Relaxed surfaces of BaBeSiSe4 (Ama2)

Miller indices refer to the conventional cell with roughly a = 11.2 Å, b = 10.8 Å, c = 6.0 Å. A slab's termination, or an adsorbate's site, needn't be the most stable one. Unless it was free, the lattice is the bulk crystal's, which may come from another functional.

A (110) slab (6 Ba, 6 Be, 24 Se and 6 Si atoms), relaxed in r2SCAN with the first 14 atoms held:
42
Lattice="6.1771 0 0 0 15.7109 0 0 0 26.7658" pbc="T T F"
Se 4.453 2.438 11.824
Se 1.639 5.168 12.21
Se 1.639 13.012 12.198
Se 4.58 10.771 12.323
Be 0.572 11.035 12.599
Si 3.134 3.708 13.153
Ba 0.099 0 13.383
Ba 3.188 7.855 13.383
Si 3.134 12.002 13.612
Be 0.572 4.676 14.167
Se 4.58 4.94 14.443
Se 1.639 2.699 14.568
Se 1.639 10.543 14.556
Se 4.453 13.273 14.942
Se 0.566 13.637 8.174
Se 4.697 1.243 8.297
Se 4.672 9.256 8.287
Se 1.523 6.975 8.424
Be 3.371 7.806 9.234
Si 6.088 15.413 9.308
Ba 3.33 12.183 9.408
Ba 0.103 3.903 9.573
Si 0.027 8.215 9.626
Be 3.63 0.904 10.241
Se 1.442 1.059 10.447
Se 4.713 6.749 10.621
Se 1.384 9.504 10.943
Se 4.56 14.708 10.903
Se 1.384 6.207 15.823
Se 4.56 1.002 15.862
Se 4.713 8.962 16.144
Se 1.442 14.652 16.319
Be 3.63 14.807 16.525
Si 0.027 7.495 17.14
Ba 0.103 11.808 17.193
Ba 3.33 3.528 17.358
Si 6.088 0.298 17.458
Be 3.371 7.905 17.532
Se 1.523 8.736 18.342
Se 4.672 6.455 18.479
Se 4.697 14.468 18.468
Se 0.566 2.074 18.592

A (010) slab (4 Ba, 4 Be, 16 Se and 4 Si atoms), relaxed in r2SCAN with the first 8 atoms held:
28
Lattice="6.1771 0 0 0 11.3614 0 0 0 26.6514" pbc="T T F"
Be 0.572 2.84 11.697
Se 4.58 2.84 12.079
Se 1.364 8.521 12.769
Ba 3.188 0 13.326
Ba 3.188 5.681 13.326
Se 1.364 2.84 13.882
Se 4.58 8.521 14.573
Be 0.572 8.521 14.955
Se 3.702 3.59 8.223
Ba 0.401 5.186 8.229
Se 1.581 8.324 9.136
Be 3.482 8.445 10.189
Si 3.072 3.025 10.308
Se 1.616 1.283 10.491
Se 4.747 10.154 10.536
Se 4.779 6.727 10.566
Se 1.541 4.678 10.944
Si 0.083 8.479 10.876
Se 1.541 10.359 15.708
Si 0.083 2.799 15.775
Se 4.779 1.046 16.085
Se 4.747 4.473 16.115
Se 1.616 6.964 16.16
Si 3.072 8.706 16.343
Be 3.482 2.764 16.462
Se 1.581 2.643 17.516
Se 3.702 9.27 18.428
Ba 0.401 10.866 18.422

A (100) slab (4 Ba, 4 Be, 16 Se and 4 Si atoms), relaxed in r2SCAN:
28
Lattice="6.1771 0 0 0 10.8514 0 0 0 27.1614" pbc="T T F"
Ba 5.9 0.381 8.69
Se 1.849 2.697 8.933
Se 4.694 8.259 9.008
Se 1.422 6.041 10.542
Se 4.635 4.187 10.558
Be 0.629 3.925 10.661
Si 0.043 7.807 10.668
Si 3.153 2.477 10.785
Be 3.661 9.182 10.781
Se 1.494 9.6 10.772
Se 4.285 0.554 11.281
Se 1.586 2.844 12.399
Se 4.792 8.162 12.438
Ba 3.34 5.429 13.401
Ba 0.252 10.848 13.761
Se 1.704 8.115 14.724
Se 4.675 2.582 14.763
Se 1.196 4.872 15.88
Si 0.065 2.948 16.376
Se 4.583 6.677 16.39
Be 0.573 7.095 16.38
Be 3.718 1.501 16.5
Si 3.131 8.47 16.494
Se 1.547 1.238 16.604
Se 4.511 10.236 16.619
Se 4.937 2.728 18.229
Se 1.605 8.018 18.153
Ba 2.811 5.045 18.471

A (111) slab (6 Ba, 6 Be, 24 Se and 6 Si atoms), relaxed in r2SCAN with the first 19 atoms held:
42
Lattice="6.2432 0 0 3.0558 12.5658 0 0 0 30.3539" pbc="T T F"
Be 2.661 3.158 12.157
Ba 9.25 12.529 12.27
Se 3.068 0.991 12.747
Se 4.61 7.271 12.754
Be 6.072 8.983 13.126
Se 3.068 4.078 14.205
Se 4.61 10.358 14.212
Si 3.587 8.328 14.512
Ba 6.194 5.099 14.697
Se 7.58 8.227 14.726
Si 2.611 1.911 14.796
Se 6.589 1.751 15.135
Se 4.422 7.414 16.446
Se 3.557 1.033 16.655
Be 5.848 0.865 17.01
Ba 6.194 10.236 17.124
Se 1.554 4.977 17.607
Se 3.068 11.263 17.6
Be 3.016 6.689 17.98
Se 7.691 9.511 7.824
Be 2.742 11.088 8.546
Se 6.182 6.213 9.236
Se 4.632 0.088 9.256
Si 6.699 10.621 9.57
Se 4.444 10.533 9.778
Ba 3.022 7.44 9.923
Se 3.358 4.06 10.235
Si 5.497 4.543 10.413
Se 7.453 9.716 11.543
Se 6.59 3.246 11.799
Se 6.183 1.8 19.037
Se 7.816 8.079 18.962
Si 6.823 6.041 19.441
Ba 3.06 2.942 19.65
Se 4.541 5.969 19.563
Si 8.788 12.188 19.652
Se 6.506 12.138 19.93
Se 1.313 5.148 21.346
Be 5.577 10.723 21.332
Se 3.474 11.37 21.513
Ba 2.944 8.071 21.902
Se 6.054 9.036 22.373
